Relaxed crystal structures

LiMo3Se3 (P63/m), relaxed in r2SCAN:
{"group": "P6_3/m", "cell": {"a": 8.965, "c": 4.492}, "sites": [["Li", "2c", "1/3", "2/3", 0.25], ["Mo", "6h", 0.9651, 0.1496, 0.25], ["Se", "6h", 0.2986, 0.3675, 0.25]]}

LiMo3Te3 (P63/m), relaxed in r2SCAN:
{"group": "P6_3/m", "cell": {"a": 9.65, "c": 4.588}, "sites": [["Li", "2c", "1/3", "2/3", 0.25], ["Mo", "6h", 0.9721, 0.142, 0.25], ["Te", "6h", 0.3053, 0.3641, 0.25]]}

LiMo3Te3 (P63/m), relaxed in r2SCAN:
{"group": "P6_3/m", "cell": {"a": 9.198, "c": 4.582}, "sites": [["Li", "2c", "1/3", "2/3", 0.25], ["Mo", "6h", 0.0513, 0.1854, 0.25], ["Te", "6h", 0.3955, 0.29, 0.25]]}

LiMo3S3 (P63/m), relaxed in r2SCAN:
{"group": "P6_3/m", "cell": {"a": 8.639, "c": 4.429}, "sites": [["Li", "2c", "1/3", "2/3", 0.25], ["Mo", "6h", 0.9529, 0.1484, 0.25], ["S", "6h", 0.2786, 0.3673, 0.25]]}

NaMo3S3 (P63/m), relaxed in r2SCAN:
{"group": "P6_3/m", "cell": {"a": 8.452, "c": 4.407}, "sites": [["Na", "2c", "1/3", "2/3", 0.25], ["Mo", "6h", 1.0462, 0.1987, 0.25], ["S", "6h", 0.3765, 0.2878, 0.25]]}

KMo3Te3 (P63/m), relaxed in r2SCAN:
{"group": "P6_3/m", "cell": {"a": 9.807, "c": 4.601}, "sites": [["K", "2c", "1/3", "2/3", 0.25], ["Mo", "6h", 0.0295, 0.1679, 0.25], ["Te", "6h", 0.3596, 0.2975, 0.25]]}

AlMo3Se3 (P63/m), relaxed in r2SCAN:
{"group": "P6_3/m", "cell": {"a": 8.705, "c": 4.504}, "sites": [["Al", "2c", "1/3", "2/3", 0.25], ["Mo", "6h", 0.0439, 0.1929, 0.25], ["Se", "6h", 0.3844, 0.2943, 0.25]]}
